Relaxed crystal structures

In2SbAs (P-4m2), relaxed in r2SCAN+rVV10:
{"group": "P-4m2", "cell": {"a": 4.456, "c": 6.309}, "sites": [["In", "2g", 0, 0.5, 0.2669], ["Sb", "1a", 0, 0, 0], ["As", "1c", 0.5, 0.5, 0.5]]}

Hf2CSb (P63/mmc), relaxed in r2SCAN+rVV10:
{"group": "P6_3/mmc", "cell": {"a": 3.407, "c": 13.669}, "sites": [["Hf", "4f", "1/3", "2/3", 0.5873], ["C", "2a", 0, 0, 0], ["Sb", "2c", "1/3", "2/3", 0.25]]}

Hf2CSb (P63/mmc), relaxed in PBEsol:
{"group": "P6_3/mmc", "cell": {"a": 3.377, "c": 13.705}, "sites": [["Hf", "4f", "1/3", "2/3", 0.5871], ["C", "2a", 0, 0, 0], ["Sb", "2c", "1/3", "2/3", 0.25]]}

Ir2SnSb (Pmc21), relaxed in r2SCAN+rVV10:
{"group": "Pmc2_1", "cell": {"a": 3.965, "b": 6.615, "c": 5.727}, "sites": [["Ir", "2a", 0, 0.0364, 0], ["Ir", "2b", 0.5, 0.4621, 0.0093], ["Sn", "2a", 0, 0.3411, 0.3006], ["Sb", "2b", 0.5, 0.1655, 0.7042]]}

Ir2SnSb (P-6m2), relaxed in r2SCAN+rVV10:
{"group": "P-6m2", "cell": {"a": 3.997, "c": 5.563}, "sites": [["Ir", "2g", 0, 0, 0.2516], ["Sn", "1c", "1/3", "2/3", 0], ["Sb", "1f", "2/3", "1/3", 0.5]]}
